Relaxed structures from a DFT study of Al on Mo's site at the 1/2⟨111⟩ edge dislocation in Mo (Im-3m)

They can include metastable forms and reference structures, such as a clean host or a free molecule. Learned potentials proposed many of the starting structures, and made any amorphous part.

The defect in the dipole's cell (AlMo608), relaxed in PBEsol with the first 427 atoms held:
609
Lattice="39.4671 0 0 0.48 30.9928 -2.5555 0 0 7.6665" pbc="T T T"
Mo 0.737 15.525 -1.279
Mo 3.352 15.666 -1.283
Mo 16.553 15.688 -1.271
Mo 5.978 15.79 -1.285
Mo 13.926 15.808 -1.269
Mo 8.623 15.868 -1.281
Mo 11.278 15.875 -1.274
Mo 29.684 19.533 -1.282
Mo 27.104 19.623 -1.289
Mo 32.266 19.604 -1.273
Mo 24.531 19.795 -1.278
Mo 34.839 19.768 -1.281
Mo 37.435 19.928 -1.289
Mo 21.933 19.953 -1.27
Mo 0.596 20.058 -1.292
Mo 19.305 20.083 -1.265
Mo 3.249 20.169 -1.292
Mo 16.651 20.191 -1.264
Mo 5.921 20.255 -1.288
Mo 8.605 20.305 -1.281
Mo 11.294 20.31 -1.274
Mo 13.979 20.27 -1.267
Mo 27.971 24.166 -1.327
Mo 25.057 24.304 -1.307
Mo 22.265 24.427 -1.293
Mo 37.087 24.398 -1.264
Mo 19.516 24.539 -1.283
Mo 39.84 24.508 -1.276
Mo 3.116 24.606 -1.279
Mo 16.776 24.633 -1.279
Mo 5.853 24.684 -1.278
Mo 8.585 24.732 -1.278
Mo 11.314 24.739 -1.277
Mo 14.043 24.704 -1.277
Mo 28.253 28.445 -1.284
Mo 31.094 28.434 -1.273
Mo 33.944 28.545 -1.273
Mo 25.401 28.574 -1.285
Mo 22.545 28.731 -1.287
Mo 36.798 28.696 -1.271
Mo 39.632 28.833 -1.274
Mo 19.711 28.874 -1.284
Mo 2.982 28.958 -1.275
Mo 16.897 29.002 -1.282
Mo 5.782 29.067 -1.276
Mo 8.563 29.141 -1.276
Mo 14.105 29.103 -1.283
Mo 11.332 29.156 -1.281
Mo 31.349 24.154 -1.236
Mo 34.287 24.279 -1.249
Mo 7.921 9.15 -0.061
Mo 0.536 0.027 -0.001
Mo 17.433 0.123 -0.001
Mo 3.369 0.162 -0.002
Mo 6.193 0.287 -0.003
Mo 14.602 0.259 -0.001
Mo 8.998 0.365 -0.001
Mo 11.792 0.355 -0.001
Mo 37.024 4.211 -0.005
Mo 0.342 4.321 -0.009
Mo 3.151 4.448 -0.015
Mo 6.005 4.602 -0.018
Mo 14.806 4.567 0.015
Mo 11.882 4.737 0
Mo 8.942 4.756 -0.001
Mo 36.887 8.604 0.007
Mo 39.581 8.703 0.005
Mo 2.783 8.817 0
Mo 5.402 8.957 -0.021
Mo 10.372 9.237 0.008
Mo 36.768 13.08 0.011
Mo 39.395 13.207 0.009
Mo 2.541 13.349 0.006
Mo 5.145 13.5 0.004
Mo 7.76 13.626 0.002
Mo 13.021 13.609 -0.001
Mo 10.391 13.67 0
Mo 34.056 17.456 -0.006
Mo 36.662 17.604 -0.008
Mo 39.271 17.75 -0.011
Mo 2.426 17.883 -0.013
Mo 18.353 17.864 0.012
Mo 5.066 17.995 -0.012
Mo 15.719 17.981 0.014
Mo 7.724 18.072 -0.007
Mo 10.396 18.096 0.002
Mo 13.065 18.064 0.01
Mo 28.889 21.777 -0.039
Mo 31.322 21.8 0.047
Mo 26.404 21.953 -0.046
Mo 33.816 21.99 0.031
Mo 23.836 22.123 -0.01
Mo 36.407 22.143 0.001
Mo 21.19 22.253 0.002
Mo 39.064 22.264 -0.007
Mo 2.286 22.367 -0.008
Mo 15.813 22.448 0.007
Mo 18.508 22.36 0.006
Mo 4.986 22.452 -0.007
Mo 7.693 22.509 -0.004
Mo 10.401 22.529 0.001
Mo 13.109 22.507 0.004
Mo 30.154 26.221 -0.002
Mo 27.205 26.314 -0.014
Mo 33.105 26.345 0.016
Mo 24.314 26.489 -0.017
Mo 35.979 26.508 0.014
Mo 21.483 26.634 -0.013
Mo 38.8 26.642 0.008
Mo 2.124 26.756 0.004
Mo 18.688 26.756 -0.007
Mo 4.898 26.854 0.002
Mo 7.657 26.924 0.001
Mo 10.407 26.95 0
Mo 13.156 26.926 -0.003
Mo 15.914 26.857 -0.004
Mo 32.944 30.681 0
Mo 35.763 30.797 -0.001
Mo 38.594 30.931 -0.001
Mo 12.836 9.119 0.058
Mo 4.847 6.682 1.25
Mo 7.726 6.818 1.226
Mo 26.007 24.257 1.242
Mo 36.157 2.006 1.274
Mo 38.969 2.127 1.272
Mo 2.33 2.26 1.269
Mo 5.179 2.408 1.269
Mo 8.033 2.543 1.271
Mo 13.721 2.477 1.281
Mo 10.875 2.571 1.279
Mo 36.044 6.367 1.277
Mo 38.785 6.46 1.275
Mo 2.066 6.567 1.267
Mo 14.068 6.742 1.31
Mo 11.056 6.852 1.3
Mo 35.934 10.801 1.29
Mo 38.594 10.906 1.29
Mo 1.764 11.03 1.288
Mo 4.369 11.178 1.281
Mo 6.945 11.353 1.271
Mo 12.107 11.42 1.286
Mo 9.524 11.462 1.274
Mo 35.846 15.293 1.283
Mo 38.463 15.43 1.279
Mo 1.608 15.573 1.275
Mo 4.225 15.71 1.271
Mo 6.857 15.822 1.271
Mo 14.804 15.772 1.287
Mo 9.509 15.879 1.276
Mo 12.163 15.86 1.284
Mo 30.546 19.54 1.279
Mo 27.963 19.579 1.267
Mo 25.39 19.734 1.272
Mo 33.125 19.651 1.282
Mo 35.701 19.825 1.271
Mo 22.803 19.905 1.283
Mo 20.184 20.042 1.288
Mo 38.308 19.973 1.265
Mo 1.477 20.097 1.264
Mo 4.138 20.201 1.263
Mo 14.872 20.248 1.29
Mo 17.538 20.157 1.291
Mo 6.814 20.276 1.27
Mo 9.502 20.311 1.276
Mo 12.19 20.302 1.284
Mo 29.027 24.149 1.255
Mo 32.351 24.185 1.327
Mo 35.228 24.321 1.302
Mo 23.188 24.387 1.257
Mo 38.007 24.436 1.286
Mo 1.288 24.542 1.279
Mo 20.43 24.503 1.27
Mo 4.029 24.635 1.277
Mo 17.689 24.604 1.276
Mo 6.765 24.704 1.276
Mo 9.495 24.739 1.278
Mo 12.223 24.732 1.278
Mo 14.953 24.684 1.278
Mo 29.2 28.429 1.274
Mo 26.354 28.522 1.272
Mo 32.042 28.46 1.282
Mo 34.896 28.595 1.284
Mo 23.495 28.68 1.269
Mo 37.745 28.743 1.284
Mo 20.653 28.828 1.27
Mo 1.106 28.876 1.282
Mo 3.917 28.997 1.28
Mo 17.833 28.961 1.272
Mo 6.712 29.097 1.28
Mo 12.255 29.145 1.275
Mo 15.033 29.074 1.272
Mo 9.486 29.154 1.278
Mo 37.95 4.246 2.55
Mo 1.275 4.361 2.545
Mo 4.096 4.495 2.539
Mo 6.971 4.659 2.537
Mo 6.254 9.014 2.521
Mo 8.748 9.203 2.507
Mo 34.926 17.504 2.549
Mo 37.531 17.654 2.547
Mo 0.676 17.796 2.544
Mo 3.303 17.923 2.542
Mo 5.95 18.025 2.544
Mo 29.695 21.763 2.547
Mo 27.233 21.879 2.495
Mo 24.703 22.072 2.538
Mo 0.491 22.3 2.548
Mo 3.185 22.398 2.547
Mo 5.887 22.475 2.549
Mo 25.269 26.432 2.539
Mo 22.421 26.589 2.541
Mo 19.617 26.718 2.547
Mo 1.48 0.072 2.554
Mo 4.312 0.206 2.554
Mo 15.544 0.216 2.554
Mo 7.13 0.321 2.553
Mo 12.727 0.331 2.556
Mo 9.93 0.373 2.554
Mo 35.176 4.148 2.552
Mo 12.871 4.684 2.567
Mo 9.923 4.78 2.555
Mo 37.787 8.635 2.562
Mo 1.008 8.739 2.56
Mo 3.665 8.86 2.552
Mo 13.665 9.045 2.599
Mo 11.18 9.222 2.593
Mo 37.646 13.12 2.566
Mo 0.801 13.253 2.564
Mo 3.409 13.399 2.561
Mo 6.015 13.547 2.559
Mo 13.892 13.569 2.553
Mo 8.635 13.652 2.557
Mo 11.269 13.661 2.556
Mo 32.312 17.377 2.552
Mo 19.227 17.82 2.566
Mo 16.6 17.945 2.569
Mo 13.952 18.041 2.567
Mo 8.614 18.086 2.55
Mo 11.287 18.092 2.56
Mo 32.148 21.854 2.614
Mo 34.668 22.046 2.574
Mo 22.076 22.214 2.556
Mo 37.289 22.186 2.553
Mo 19.405 22.326 2.561
Mo 16.712 22.421 2.562
Mo 8.596 22.52 2.553
Mo 11.304 22.526 2.557
Mo 14.012 22.491 2.56
Mo 31.135 26.246 2.554
Mo 28.195 26.261 2.554
Mo 34.071 26.401 2.572
Mo 36.924 26.555 2.568
Mo 39.732 26.682 2.562
Mo 3.05 26.791 2.558
Mo 16.837 26.826 2.55
Mo 5.819 26.882 2.557
Mo 8.574 26.938 2.556
Mo 11.323 26.948 2.554
Mo 14.074 26.907 2.552
Mo 33.881 30.716 2.556
Mo 36.706 30.841 2.555
Mo 39.539 30.976 2.555
Mo 34.292 1.935 3.829
Mo 37.092 2.045 3.829
Mo 0.443 2.17 3.827
Mo 3.277 2.308 3.824
Mo 14.674 2.425 3.839
Mo 6.132 2.458 3.825
Mo 8.98 2.568 3.826
Mo 11.822 2.555 3.837
Mo 36.957 6.397 3.832
Mo 0.233 6.494 3.828
Mo 2.987 6.605 3.816
Mo 5.788 6.724 3.801
Mo 8.73 6.847 3.791
Mo 36.823 10.834 3.845
Mo 39.476 10.945 3.845
Mo 2.636 11.076 3.842
Mo 5.231 11.236 3.833
Mo 7.805 11.399 3.826
Mo 12.967 11.376 3.841
Mo 10.387 11.468 3.835
Mo 34.094 15.213 3.839
Mo 36.719 15.337 3.837
Mo 39.334 15.478 3.833
Mo 2.48 15.62 3.828
Mo 15.679 15.732 3.841
Mo 5.101 15.752 3.825
Mo 7.739 15.848 3.828
Mo 13.045 15.837 3.841
Mo 10.394 15.881 3.835
Mo 28.822 19.548 3.825
Mo 31.406 19.565 3.838
Mo 26.245 19.673 3.825
Mo 33.982 19.707 3.835
Mo 23.668 19.852 3.836
Mo 36.566 19.879 3.825
Mo 21.06 19.999 3.843
Mo 39.184 20.016 3.82
Mo 2.362 20.134 3.819
Mo 18.423 20.121 3.846
Mo 5.028 20.23 3.821
Mo 15.762 20.221 3.846
Mo 7.709 20.293 3.827
Mo 10.398 20.313 3.834
Mo 13.085 20.288 3.841
Mo 30.25 24.149 3.846
Mo 26.979 24.205 3.786
Mo 24.119 24.346 3.808
Mo 21.346 24.466 3.824
Mo 38.925 24.473 3.838
Mo 2.202 24.575 3.833
Mo 18.602 24.572 3.83
Mo 4.942 24.661 3.832
Mo 7.675 24.72 3.832
Mo 10.405 24.741 3.833
Mo 13.133 24.72 3.833
Mo 15.864 24.66 3.832
Mo 30.148 28.426 3.835
Mo 27.305 28.478 3.828
Mo 32.991 28.498 3.837
Mo 24.448 28.627 3.825
Mo 35.848 28.646 3.84
Mo 21.598 28.781 3.825
Mo 38.689 28.789 3.839
Mo 2.045 28.918 3.836
Mo 18.771 28.919 3.827
Mo 4.851 29.034 3.835
Mo 15.964 29.04 3.828
Mo 7.638 29.122 3.835
Mo 13.179 29.128 3.829
Mo 10.409 29.159 3.832
Mo 12.106 6.833 3.881
Mo 33.33 24.232 3.87
Mo 36.161 24.359 3.853
Mo 2.425 0.117 5.11
Mo 5.254 0.248 5.109
Mo 16.488 0.17 5.109
Mo 8.065 0.348 5.109
Mo 13.663 0.298 5.111
Mo 10.86 0.369 5.109
Mo 36.099 4.179 5.106
Mo 38.878 4.283 5.103
Mo 2.211 4.403 5.099
Mo 5.047 4.546 5.093
Mo 13.843 4.626 5.127
Mo 7.948 4.712 5.099
Mo 10.895 4.772 5.108
Mo 38.685 8.668 5.117
Mo 1.898 8.776 5.114
Mo 4.54 8.907 5.101
Mo 7.095 9.082 5.061
Mo 9.574 9.234 5.087
Mo 35.888 13.042 5.121
Mo 38.521 13.163 5.121
Mo 1.672 13.3 5.119
Mo 4.277 13.45 5.115
Mo 14.762 13.523 5.107
Mo 6.886 13.59 5.114
Mo 12.146 13.64 5.111
Mo 9.513 13.667 5.112
Mo 33.185 17.413 5.106
Mo 35.794 17.554 5.105
Mo 38.4 17.703 5.101
Mo 1.55 17.84 5.099
Mo 17.478 17.906 5.124
Mo 4.184 17.96 5.098
Mo 14.837 18.013 5.123
Mo 6.836 18.051 5.101
Mo 9.504 18.094 5.109
Mo 12.177 18.081 5.118
Mo 28.059 21.819 5.053
Mo 30.495 21.768 5.135
Mo 25.558 22.018 5.081
Mo 35.532 22.096 5.119
Mo 22.958 22.17 5.108
Mo 38.174 22.226 5.106
Mo 1.388 22.334 5.103
Mo 20.299 22.291 5.116
Mo 4.085 22.426 5.103
Mo 17.611 22.392 5.118
Mo 6.79 22.494 5.105
Mo 9.499 22.527 5.11
Mo 12.207 22.519 5.113
Mo 14.913 22.471 5.117
Mo 29.181 26.228 5.112
Mo 32.129 26.291 5.121
Mo 26.233 26.372 5.093
Mo 23.365 26.541 5.095
Mo 35.029 26.457 5.126
Mo 37.864 26.6 5.121
Mo 1.196 26.72 5.116
Mo 20.548 26.677 5.101
Mo 3.974 26.824 5.113
Mo 17.761 26.792 5.105
Mo 6.739 26.905 5.112
Mo 9.491 26.947 5.111
Mo 12.239 26.94 5.108
Mo 14.993 26.884 5.107
Mo 32.009 30.654 5.112
Mo 34.821 30.755 5.111
Mo 37.65 30.886 5.111
Mo 12.011 9.179 5.168
Mo 32.975 21.922 5.159
Mo 6.746 6.771 6.35
Mo 35.223 1.969 6.385
Mo 38.03 2.085 6.383
Mo 1.385 2.214 6.382
Mo 4.227 2.357 6.38
Mo 15.628 2.372 6.396
Mo 7.084 2.505 6.384
Mo 12.77 2.521 6.391
Mo 9.927 2.575 6.386
Mo 37.871 6.428 6.387
Mo 1.149 6.53 6.381
Mo 3.913 6.644 6.367
Mo 13.098 6.794 6.433
Mo 9.837 6.851 6.375
Mo 37.71 10.868 6.401
Mo 0.888 10.987 6.401
Mo 3.505 11.125 6.396
Mo 6.089 11.297 6.385
Mo 13.826 11.325 6.396
Mo 8.665 11.438 6.381
Mo 11.248 11.452 6.396
Mo 34.971 15.251 6.394
Mo 37.592 15.383 6.391
Mo 19.166 15.548 -1.275
Mo 26.004 4.093 0.006
Mo 28.741 4.063 -0.001
Mo 31.499 4.063 -0.001
Mo 34.253 4.121 -0.004
Mo 23.24 4.176 0.005
Mo 20.462 4.283 0.007
Mo 17.656 4.411 0.012
Mo 26.076 8.507 0.021
Mo 28.764 8.475 0.01
Mo 31.474 8.481 0
Mo 34.184 8.527 0.006
Mo 23.385 8.579 -0.04
Mo 20.671 8.673 -0.004
Mo 18 8.784 -0.006
Mo 15.366 8.926 0.017
Mo 28.776 12.899 -0.008
Mo 31.457 12.916 0.004
Mo 26.123 12.959 -0.01
Mo 34.12 12.976 0.009
Mo 23.473 13.05 -0.016
Mo 20.847 13.177 -0.013
Mo 18.234 13.319 -0.009
Mo 15.631 13.473 -0.004
Mo 28.802 17.338 -0.002
Mo 31.436 17.35 -0.004
Mo 26.178 17.432 -0.001
Mo 23.574 17.574 0.003
Mo 20.968 17.73 0.008
Mo 30.147 30.626 -0.001
Mo 27.348 30.669 -0.003
Mo 24.532 30.781 0.001
Mo 21.698 30.925 -0.002
Mo 30.587 1.849 1.275
Mo 25.041 1.932 1.282
Mo 27.822 1.851 1.277
Mo 33.363 1.905 1.274
Mo 22.24 2.035 1.284
Mo 19.423 2.172 1.285
Mo 16.58 2.319 1.285
Mo 25.121 6.313 1.278
Mo 27.853 6.268 1.275
Mo 30.576 6.263 1.276
Mo 33.308 6.298 1.277
Mo 22.383 6.396 1.281
Mo 19.647 6.497 1.284
Mo 16.888 6.612 1.296
Mo 27.884 10.7 1.269
Mo 30.569 10.689 1.276
Mo 33.257 10.725 1.285
Mo 22.531 10.844 1.264
Mo 25.2 10.757 1.264
Mo 19.889 10.955 1.266
Mo 17.269 11.093 1.269
Mo 14.682 11.264 1.281
Mo 27.912 15.143 1.268
Mo 30.563 15.121 1.276
Mo 25.268 15.22 1.267
Mo 33.215 15.181 1.283
Mo 22.645 15.359 1.272
Mo 20.036 15.498 1.278
Mo 17.425 15.642 1.284
Mo 21.57 8.639 2.536
Mo 24.246 8.553 2.522
Mo 27.005 12.933 2.544
Mo 24.349 13.019 2.537
Mo 21.726 13.124 2.543
Mo 19.103 13.271 2.545
Mo 18.379 0.075 2.554
Mo 24.157 4.144 2.557
Mo 26.916 4.077 2.557
Mo 29.664 4.052 2.555
Mo 32.415 4.079 2.553
Mo 21.399 4.253 2.563
Mo 18.593 4.364 2.565
Mo 15.764 4.511 2.571
Mo 26.939 8.495 2.582
Mo 29.669 8.472 2.551
Mo 32.375 8.492 2.561
Mo 35.089 8.55 2.56
Mo 18.886 8.746 2.552
Mo 16.237 8.875 2.561
Mo 29.674 12.903 2.553
Mo 32.346 12.929 2.562
Mo 35.006 13.008 2.566
Mo 16.499 13.421 2.551
Mo 29.682 17.333 2.553
Mo 27.051 17.389 2.554
Mo 24.441 17.527 2.558
Mo 21.839 17.677 2.561
Mo 28.282 30.645 2.554
Mo 31.074 30.638 2.556
Mo 25.473 30.741 2.554
Mo 22.642 30.876 2.556
Mo 28.739 1.848 3.833
Mo 25.97 1.9 3.836
Mo 31.511 1.86 3.829
Mo 23.177 1.998 3.838
Mo 20.363 2.125 3.84
Mo 17.531 2.268 3.84
Mo 26.043 6.273 3.819
Mo 28.76 6.262 3.829
Mo 31.485 6.271 3.834
Mo 34.22 6.317 3.832
Mo 23.323 6.396 3.849
Mo 20.558 6.458 3.832
Mo 17.814 6.575 3.847
Mo 28.779 10.691 3.825
Mo 31.464 10.695 3.838
Mo 34.151 10.747 3.842
Mo 23.439 10.783 3.83
Mo 26.101 10.752 3.806
Mo 20.768 10.92 3.816
Mo 18.14 11.042 3.825
Mo 15.539 11.204 3.83
Mo 28.791 15.121 3.827
Mo 31.449 15.134 3.834
Mo 26.146 15.189 3.822
Mo 23.518 15.309 3.824
Mo 20.904 15.452 3.831
Mo 18.296 15.594 3.837
Mo 15.015 6.694 3.859
Mo 19.327 0.029 5.109
Mo 25.082 4.112 5.114
Mo 27.837 4.06 5.116
Mo 30.58 4.056 5.11
Mo 33.335 4.098 5.108
Mo 22.313 4.209 5.113
Mo 19.53 4.324 5.119
Mo 16.711 4.459 5.125
Al 25.162 8.528 5.106
Mo 27.898 8.483 5.113
Mo 30.57 8.474 5.113
Mo 33.287 8.508 5.115
Mo 22.432 8.61 5.096
Mo 35.985 8.576 5.118
Mo 19.778 8.707 5.102
Mo 17.109 8.828 5.112
Mo 14.515 8.982 5.138
Mo 27.895 12.919 5.105
Mo 30.565 12.905 5.112
Mo 25.234 12.99 5.096
Mo 33.235 12.95 5.119
Mo 22.592 13.097 5.093
Mo 19.974 13.222 5.099
Mo 17.365 13.37 5.104
Mo 30.557 17.333 5.109
Mo 27.925 17.359 5.109
Mo 25.309 17.474 5.112
Mo 22.706 17.627 5.116
Mo 20.1 17.772 5.12
Mo 29.213 30.633 5.112
Mo 26.411 30.699 5.108
Mo 23.587 30.829 5.111
Mo 20.749 30.97 5.11
Mo 29.666 1.842 6.387
Mo 26.895 1.874 6.392
Mo 32.435 1.88 6.385
Mo 24.111 1.963 6.393
Mo 21.308 2.084 6.394
Mo 18.477 2.218 6.396
Mo 24.2 6.318 6.405
Mo 26.92 6.307 6.375
Mo 29.671 6.256 6.392
Mo 32.395 6.283 6.387
Mo 35.134 6.34 6.389
Mo 21.472 6.428 6.394
Mo 18.732 6.535 6.395
Mo 15.956 6.653 6.412
Mo 26.963 10.683 6.365
Mo 29.673 10.691 6.39
Mo 32.36 10.706 6.392
Mo 24.3 10.802 6.387
Mo 35.045 10.774 6.4
Mo 21.648 10.878 6.377
Mo 19.014 10.997 6.375
Mo 16.403 11.146 6.384
Mo 29.679 15.119 6.384
Mo 27.027 15.161 6.379
Mo 32.332 15.153 6.392
Mo 24.392 15.264 6.379
Mo 21.777 15.399 6.384

The defect in the perfect supercell (AlMo215), relaxed in PBEsol with the first 40 atoms held:
216
Lattice="21.6841 0 0 10.8421 19.9182 3.8332 0 0 7.6665" pbc="T T T"
Mo 13.553 0 0
Mo 14.456 0 2.556
Mo 14.456 8.853 2.556
Mo 9.035 13.279 2.556
Mo 11.746 13.279 2.556
Mo 14.456 13.279 2.556
Mo 17.167 13.279 2.556
Mo 13.553 2.213 3.833
Mo 13.553 6.639 3.833
Mo 13.553 11.066 3.833
Mo 21.684 15.492 3.833
Mo 24.395 15.492 3.833
Mo 27.105 15.492 3.833
Mo 12.649 0 5.111
Mo 12.649 8.853 5.111
Mo 9.939 13.279 5.111
Mo 12.649 13.279 5.111
Mo 15.36 13.279 5.111
Mo 18.07 13.279 5.111
Mo 23.491 17.705 5.111
Mo 26.202 17.705 5.111
Mo 11.746 11.066 6.389
Mo 14.456 11.066 6.389
Mo 19.877 15.492 6.389
Mo 22.588 15.492 6.389
Mo 25.298 15.492 6.389
Mo 28.009 15.492 6.389
Mo 13.553 8.853 7.667
Mo 10.842 13.279 7.667
Mo 13.553 13.279 7.667
Mo 16.263 13.279 7.667
Mo 24.395 17.705 7.667
Mo 12.649 11.066 8.944
Mo 15.36 11.066 8.944
Mo 20.781 15.492 8.944
Mo 23.491 15.492 8.944
Mo 26.202 15.492 8.944
Mo 28.912 15.492 8.944
Mo 22.588 17.705 10.222
Mo 25.298 17.705 10.222
Mo 5.422 -0.001 0.006
Mo 8.13 0.001 0.001
Mo 10.842 0 0.001
Mo 16.264 0.001 0
Mo 18.976 0.001 0
Mo 1.797 2.188 1.295
Mo 4.494 2.244 1.265
Mo 7.23 2.207 1.284
Mo 9.936 2.216 1.277
Mo 12.651 2.212 1.279
Mo 15.359 2.213 1.278
Mo 18.073 2.215 1.276
Mo 20.779 2.213 1.281
Mo 7.229 6.642 1.284
Mo 9.936 6.637 1.277
Mo 12.651 6.641 1.279
Mo 15.359 6.64 1.278
Mo 20.78 6.64 1.281
Mo 23.482 6.662 1.294
Mo 22.611 4.426 2.523
Mo 0.904 0.002 2.556
Mo 3.62 -0.001 2.561
Mo 6.315 0.01 2.556
Mo 9.035 -0.002 2.558
Mo 11.744 0.001 2.554
Mo 17.167 0 2.556
Mo 19.88 0.001 2.556
Mo 3.629 4.425 2.586
Mo 6.319 4.428 2.568
Mo 9.032 4.425 2.555
Mo 11.746 4.426 2.557
Mo 14.455 4.426 2.556
Mo 17.171 4.427 2.553
Mo 19.88 4.428 2.559
Mo 6.316 8.843 2.554
Mo 9.034 8.853 2.557
Mo 11.745 8.852 2.555
Mo 17.168 8.853 2.556
Mo 19.88 8.854 2.554
Mo 22.588 8.851 2.555
Mo 25.302 8.854 2.56
Mo 22.587 13.278 2.556
Mo 28.008 13.277 2.556
Mo 2.71 2.209 3.836
Mo 5.425 2.211 3.834
Mo 8.13 2.214 3.833
Mo 10.842 2.213 3.834
Mo 16.264 2.214 3.834
Mo 18.976 2.214 3.835
Mo 21.681 2.212 3.836
Mo 5.424 6.641 3.832
Mo 8.13 6.639 3.833
Mo 10.842 6.639 3.833
Mo 16.263 6.639 3.833
Mo 18.976 6.639 3.834
Mo 21.681 6.642 3.834
Mo 24.396 6.644 3.833
Mo 8.13 11.065 3.833
Mo 10.842 11.065 3.834
Mo 16.263 11.065 3.833
Mo 18.975 11.066 3.834
Mo 21.682 11.071 3.837
Mo 24.394 11.059 3.833
Mo 27.106 11.069 3.831
Mo 10.843 15.492 3.834
Mo 13.554 15.493 3.834
Mo 16.263 15.492 3.834
Mo 18.973 15.493 3.835
Mo 29.817 15.493 3.833
Mo 13.554 19.914 3.835
Mo 1.804 0 5.108
Mo 4.517 0.003 5.113
Mo 7.225 -0.001 5.113
Mo 9.938 0 5.111
Mo 15.361 0.001 5.112
Mo 18.071 0 5.11
Mo 20.79 0.01 5.114
Mo 4.495 4.427 5.145
Mo 7.226 4.425 5.109
Mo 9.934 4.426 5.114
Mo 12.651 4.426 5.111
Mo 15.36 4.426 5.11
Mo 18.074 4.428 5.112
Mo 20.787 4.425 5.1
Mo 23.477 4.428 5.083
Mo 20.79 8.843 5.112
Mo 7.226 8.852 5.112
Mo 9.938 8.853 5.112
Mo 15.362 8.851 5.112
Mo 18.07 8.855 5.109
Mo 23.486 8.854 5.106
Mo 26.202 8.851 5.112
Mo 7.229 13.28 5.111
Mo 20.781 13.277 5.111
Mo 23.493 13.281 5.112
Mo 26.201 13.278 5.111
Mo 9.941 17.707 5.113
Mo 12.65 17.709 5.113
Mo 15.361 17.706 5.111
Mo 18.072 17.705 5.111
Mo 20.78 17.704 5.111
Mo 28.912 17.705 5.112
Mo 3.623 2.191 6.375
Mo 6.326 2.213 6.387
Mo 9.033 2.214 6.391
Mo 11.747 2.212 6.389
Mo 14.455 2.212 6.388
Mo 17.17 2.216 6.391
Mo 19.876 2.211 6.384
Mo 22.611 2.241 6.406
Mo 6.326 6.64 6.387
Mo 9.033 6.638 6.392
Mo 11.747 6.64 6.388
Mo 14.454 6.641 6.388
Mo 17.17 6.637 6.39
Mo 19.876 6.646 6.383
Mo 22.612 6.61 6.403
Mo 25.308 6.665 6.373
Mo 6.323 11.064 6.388
Mo 9.035 11.066 6.388
Mo 17.167 11.067 6.389
Mo 19.875 11.066 6.39
Mo 22.587 11.065 6.39
Mo 25.298 11.062 6.388
Mo 9.034 15.491 6.389
Mo 11.746 15.493 6.39
Mo 14.455 15.489 6.389
Mo 17.166 15.494 6.39
Mo -0.002 0 7.664
Al 2.711 4.426 7.667
Mo 5.454 4.426 7.673
Mo 8.128 4.426 7.67
Mo 10.847 4.426 7.668
Mo 13.553 4.426 7.667
Mo 16.259 4.427 7.666
Mo 18.978 4.427 7.664
Mo 21.652 4.427 7.662
Mo 5.423 8.853 7.671
Mo 8.13 8.852 7.667
Mo 10.842 8.852 7.667
Mo 16.264 8.852 7.666
Mo 18.976 8.852 7.667
Mo 21.683 8.854 7.662
Mo 24.394 8.857 7.667
Mo 8.131 13.278 7.667
Mo 18.974 13.278 7.665
Mo 21.684 13.279 7.666
Mo 24.394 13.278 7.666
Mo 27.105 13.279 7.666
Mo 10.841 17.702 7.669
Mo 13.553 17.712 7.667
Mo 16.265 17.7 7.664
Mo 18.973 17.706 7.667
Mo 21.685 17.706 7.667
Mo 27.106 17.706 7.666
Mo 29.817 17.706 7.668
Mo 4.494 6.612 8.93
Mo 18.073 6.639 8.943
Mo 7.229 11.066 8.944
Mo 9.939 11.065 8.945
Mo 18.07 11.066 8.945
Mo 20.783 11.063 8.946
Mo 23.491 11.063 8.945
Mo 26.202 11.066 8.944
Mo 9.939 15.494 8.944
Mo 12.65 15.49 8.947
Mo 15.36 15.493 8.944
Mo 18.071 15.49 8.946
Mo 19.876 13.281 10.221
Mo 25.297 13.281 10.22
Mo 11.746 17.706 10.224
Mo 14.457 17.708 10.222
Mo 17.165 17.708 10.221
Mo 19.877 17.705 10.222
Mo 28.009 17.706 10.222
Mo 30.718 17.705 10.223
